Relaxed crystal structures

Y3AlN (Pm-3m), relaxed in r2SCAN:
{"group": "Pm-3m", "cell": {"a": 4.769}, "sites": [["Y", "3c", 0, 0.5, 0.5], ["Al", "1a", 0, 0, 0], ["N", "1b", 0.5, 0.5, 0.5]]}

Y8O (P-3m1), no spin, relaxed in r2SCAN:
{"group": "P-3m1", "cell": {"a": 7.315, "c": 5.667}, "sites": [["O", "1a", 0, 0, 0], ["Y", "6i", 0.1594, 0.8406, 0.2416], ["Y", "2d", "1/3", "2/3", 0.745]]}

Y8N (P-3m1), no spin, relaxed in r2SCAN:
{"group": "P-3m1", "cell": {"a": 7.323, "c": 5.756}, "sites": [["N", "1a", 0, 0, 0], ["Y", "6i", 0.1571, 0.8429, 0.2359], ["Y", "2d", "1/3", "2/3", 0.7379]]}

Y8Cl (P-3m1), no spin, relaxed in r2SCAN:
{"group": "P-3m1", "cell": {"a": 7.515, "c": 5.804}, "sites": [["Cl", "1a", 0, 0, 0], ["Y", "6i", 0.1741, 0.8259, 0.2567], ["Y", "2d", "1/3", "2/3", 0.7599]]}

Y3AlN (Pm-3m), relaxed in PBEsol:
{"group": "Pm-3m", "cell": {"a": 4.725}, "sites": [["Y", "3c", 0, 0.5, 0.5], ["Al", "1a", 0, 0, 0], ["N", "1b", 0.5, 0.5, 0.5]]}
